Relaxed surfaces of Li3PO4 (P-43n)

Miller indices refer to the conventional cell with roughly a = 5.2 Å. A slab's termination, or an adsorbate's site, needn't be the most stable one. Unless it was free, the lattice is the bulk crystal's, which may come from another functional.

A (110) slab (18 Li, 24 O and 6 P atoms), relaxed in r2SCAN with the first 18 atoms held:
48
Lattice="5.3286 0 0 0 7.5358 0 0 0 25.3637" pbc="T T F"
Li 1.332 1.884 10.798
Li 3.996 1.884 10.798
O 0.892 0 11.42
O 3.557 3.768 11.42
Li 0 4.71 11.74
Li 2.664 6.594 11.74
P 0 0 12.682
O 4.436 1.262 12.682
O 1.772 2.506 12.682
P 2.664 3.768 12.682
O 1.772 5.03 12.682
O 4.436 6.274 12.682
Li 2.664 0.942 13.624
Li 0 2.826 13.624
O 0.892 0 13.944
O 3.557 3.768 13.944
Li 1.332 5.652 14.566
Li 3.996 5.652 14.566
Li 3.59 5.831 7.482
O 0.768 3.243 7.553
O 3.539 0.224 7.661
Li 5.081 1.412 7.882
Li 2.365 2.311 7.9
O 4.848 5.218 8.646
O 4.003 2.869 8.836
P 5.298 3.763 8.754
O 1.42 0.871 8.868
O 2.203 6.021 8.893
P 2.665 7.48 8.915
Li 0.226 6.781 9.636
Li 2.699 4.345 9.758
O 0.798 3.582 10.059
O 3.492 0.206 10.183
O 0.828 3.974 15.18
O 3.462 7.35 15.305
Li 0.035 0.577 15.606
Li 2.89 3.013 15.728
P 0.001 3.712 16.449
O 4.868 2.253 16.471
O 4.084 4.639 16.496
O 1.339 6.637 16.528
P 2.634 7.531 16.609
O 2.184 1.45 16.718
Li 2.417 5.18 17.482
Li 5.029 6.079 17.464
O 0.874 3.992 17.703
O 3.432 7.011 17.811
Li 0.925 2.063 17.881

A (110) slab (18 Li, 24 O and 6 P atoms), relaxed in r2SCAN with the first 20 atoms held:
48
Lattice="5.3286 0 0 0 7.5358 0 0 0 24.7419" pbc="T T F"
O 3.557 0 10.176
O 0.892 3.768 10.176
Li 1.332 1.884 10.798
Li 3.996 1.884 10.798
O 0.892 0 11.42
O 3.557 3.768 11.42
Li 0 4.71 11.74
Li 2.664 6.594 11.74
P 0 0 12.682
O 4.436 1.262 12.682
O 1.772 2.506 12.682
P 2.664 3.768 12.682
O 1.772 5.03 12.682
O 4.436 6.274 12.682
Li 2.664 0.942 13.624
Li 0 2.826 13.624
O 0.892 0 13.944
O 3.557 3.768 13.944
Li 1.332 5.652 14.566
Li 3.996 5.652 14.566
Li 1.355 5.205 7.27
Li 4.02 6.099 7.27
O 3.752 0.428 7.686
O 1.087 3.34 7.686
Li 0.004 1.49 7.863
Li 2.669 2.278 7.863
O 5.158 5.313 8.488
O 2.494 5.991 8.488
O 1.557 0.818 8.828
O 4.221 2.95 8.828
P 0.155 3.843 8.832
P 2.82 7.461 8.832
Li 2.749 4.416 9.88
Li 0.085 6.888 9.88
O 0.778 3.978 15.07
O 3.442 7.326 15.07
Li 0.205 0.718 15.867
Li 2.869 3.05 15.867
P 2.668 0.024 16.399
O 2.08 1.428 16.358
O 4.744 2.34 16.358
P 0.004 3.744 16.399
O 4.094 4.715 16.442
O 1.429 6.589 16.442
Li 2.476 5.218 17.486
Li 5.14 6.086 17.486
O 0.903 4.126 17.571
O 3.568 7.178 17.571

A (321) slab (48 Li, 64 O and 16 P atoms), relaxed in r2SCAN with the first 48 atoms held:
128
Lattice="9.2294 0 0 3.0765 11.5111 0 0 0 26.5282" pbc="T T F"
Li 5.384 8.428 11.302
Li 3.846 11.306 11.302
O 4.099 1.365 11.416
O 8.714 1.365 11.416
O 4.099 3.844 11.893
O 8.714 3.844 11.893
Li 6.922 0.617 12.014
Li 11.537 9.25 12.014
O 1.546 2.467 12.371
P 4.615 2.467 12.371
O 6.161 2.467 12.371
P 9.229 2.467 12.371
Li 5.384 5.344 12.371
O 2.561 6.302 12.378
O 7.176 6.302 12.378
Li 6.922 11.1 12.371
Li 2.307 4.317 12.727
Li 9.999 7.194 12.727
O 4.099 8.765 12.841
O 8.714 8.765 12.841
O 4.099 11.244 13.318
O 8.714 11.244 13.318
Li 8.46 5.139 13.439
Li 6.922 8.017 13.439
Li 2.307 1.233 13.795
O 4.099 2.191 13.802
O 8.714 2.191 13.802
Li 3.846 6.989 13.795
P 4.615 9.867 13.795
O 6.161 9.867 13.795
P 9.229 9.867 13.795
O 10.775 9.867 13.795
Li 8.46 0.206 14.151
Li 6.922 3.083 14.151
O 5.638 4.654 14.265
O 10.252 4.654 14.265
O 5.638 7.133 14.742
O 10.252 7.133 14.742
Li 5.384 1.028 14.863
Li 3.846 3.906 14.863
Li 0.769 2.878 15.219
P 1.538 5.756 15.219
O 3.084 5.756 15.219
P 6.153 5.756 15.219
O 7.699 5.756 15.219
Li 2.307 8.633 15.219
O 4.099 9.591 15.226
O 8.714 9.591 15.226
O 5.697 2.488 6.879
O 2.018 3.348 7.219
Li 7.328 1.813 7.441
Li 3.117 1.834 7.496
Li 8.7 10.718 7.771
O 2.321 0.145 7.908
Li 0.514 0.314 7.926
O 9.131 2.062 7.9
Li 3.085 4.781 7.932
O 5.021 4.673 8.058
P 5.406 3.179 8.201
P 0.895 3.218 8.252
O 9.369 4.546 8.399
Li 7.591 4.683 8.527
O 9.827 9.295 8.624
O 6.848 0.296 8.72
O 5.378 9.228 8.718
O 4.241 2.465 8.912
Li 7.187 8.687 8.912
O 7.387 10.632 9.02
P 5.833 10.68 8.999
O 6.689 3.084 9.101
Li 3.61 8.898 9.13
O 12.028 10.541 9.06
P 10.52 10.497 9.327
Li 5.339 5.82 9.477
Li 10.224 7.551 9.518
Li 8.129 1.773 9.631
O 1.505 2.895 9.635
Li 4.935 0.897 9.764
O 2.63 5.523 9.916
O 7.097 5.685 9.96
Li 3.249 3.654 10.18
Li 9.836 4.765 10.361
O 2.59 7.965 10.447
O 5.37 11.106 10.402
O 7.201 8.112 10.628
Li 2.279 1.591 10.809
O 10.228 10.444 10.832
O 9.219 6.662 10.875
Li 7.006 3.677 11.044
P 3.092 6.579 10.96
O 4.634 6.633 10.972
P 7.679 6.675 10.986
Li 8.675 9.298 11.104
O 3.16 0.47 15.561
O 7.137 0.701 15.607
Li 6.922 10.238 15.633
O 2.438 2.812 16.1
O 7.634 3.132 16.133
Li 8.932 7.694 16.199
Li 5.083 8.267 16.215
O 9.326 1.335 16.598
P 3.295 1.61 16.578
P 7.812 1.658 16.633
Li 8.478 4.818 16.577
O 5.616 5.401 16.621
O 10.227 5.488 16.622
Li 9.771 10.468 16.649
O 4.767 2.074 16.653
Li 3.688 10.922 16.711
Li 5.937 3.514 17.018
Li 3.808 6.02 16.997
O 6.473 9.083 17.032
O 11.28 9.416 16.976
O 3.839 7.744 17.622
Li 1.271 2.239 17.724
O 8.299 10.646 17.795
O 2.797 1.187 17.979
O 7.212 1.557 18.017
Li 5.478 0.903 18.118
O 8.52 8.143 18.075
P 2.947 8.931 18.14
P 7.556 9.341 18.116
O 3.983 10.061 18.422
Li 5.299 8.567 18.666
Li 5.566 10.997 18.88
Li 9.74 8.062 19.388
O 11.426 8.518 19.376
O 6.778 9.482 19.431
